Relaxed structures: P42/nmc ZrO2(001) on Pnna GeAsSe(001)

4 cells of ZrO2(001) on 1 of GeAsSe(001), with [110] along [100]; the film is strained by +0.2% and +0.1% in the plane and +0.1% along its normal. The learned potential PET-MAD placed the film on the substrate, for up to three pairs of terminations. DFT then relaxed up to 6 Å on each side of the interface, with the rest of the substrate held and the rest of the film rigid, and the same atoms of each slab alone.

The strained slab of P42/nmc ZrO2(001) alone (56 O and 28 Zr atoms), relaxed in r2SCAN+rVV10:
84
Lattice="5.0911 0 0 0 10.1889 0 0 0 30.72" pbc="T T F"
O 5.049 1.256 6.563
O 2.505 3.803 6.563
O 5.048 6.352 6.563
O 2.502 8.899 6.563
Zr 1.23 2.529 7.5
Zr 3.776 5.077 7.501
Zr 1.23 7.624 7.5
Zr 3.775 10.171 7.501
O 2.506 1.26 8.434
O 5.054 3.807 8.433
O 2.505 6.354 8.433
O 5.051 8.9 8.434
O 5.048 1.255 9.169
O 2.506 3.804 9.169
O 5.047 6.349 9.169
O 2.502 8.896 9.169
Zr 3.755 2.51 10.142
Zr 1.21 5.057 10.141
Zr 3.755 7.605 10.142
Zr 1.209 10.152 10.142
O 2.49 1.232 11.143
O 5.037 3.779 11.143
O 2.489 6.326 11.143
O 5.035 8.874 11.143
O 5.034 1.231 11.744
O 2.49 3.776 11.744
O 5.034 6.325 11.744
O 2.488 8.872 11.744
Zr 1.208 2.51 12.757
Zr 3.754 5.058 12.757
Zr 1.208 7.605 12.757
Zr 3.754 10.152 12.757
O 2.482 1.238 13.797
O 5.028 3.786 13.797
O 2.482 6.333 13.797
O 5.028 8.88 13.797
O 5.029 1.237 14.322
O 2.483 3.785 14.322
O 5.029 6.332 14.322
O 2.483 8.879 14.322
Zr 3.755 2.511 15.362
Zr 1.209 5.058 15.362
Zr 3.755 7.605 15.362
Zr 1.209 10.152 15.362
O 2.483 1.237 16.402
O 5.029 3.784 16.402
O 2.483 6.332 16.402
O 5.029 8.879 16.402
O 5.027 1.237 16.925
O 2.481 3.784 16.925
O 5.027 6.331 16.925
O 2.481 8.879 16.925
Zr 1.208 2.51 17.965
Zr 3.754 5.058 17.965
Zr 1.208 7.605 17.965
Zr 3.754 10.152 17.965
O 2.488 1.244 18.97
O 5.034 3.792 18.97
O 2.488 6.339 18.97
O 5.034 8.886 18.97
O 5.033 1.238 19.58
O 2.487 3.785 19.58
O 5.033 6.332 19.58
O 2.487 8.879 19.58
Zr 3.747 2.502 20.583
Zr 1.201 5.05 20.583
Zr 3.747 7.597 20.583
Zr 1.201 10.144 20.583
O 2.487 1.22 21.55
O 5.033 3.767 21.55
O 2.487 6.314 21.55
O 5.033 8.862 21.55
O 5.036 1.216 22.289
O 2.49 3.763 22.289
O 5.036 6.31 22.289
O 2.49 8.857 22.289
Zr 1.216 2.49 23.222
Zr 3.762 5.037 23.222
Zr 1.216 7.585 23.222
Zr 3.762 10.132 23.222
O 2.49 1.219 24.166
O 5.035 3.767 24.166
O 2.49 6.314 24.166
O 5.035 8.861 24.166
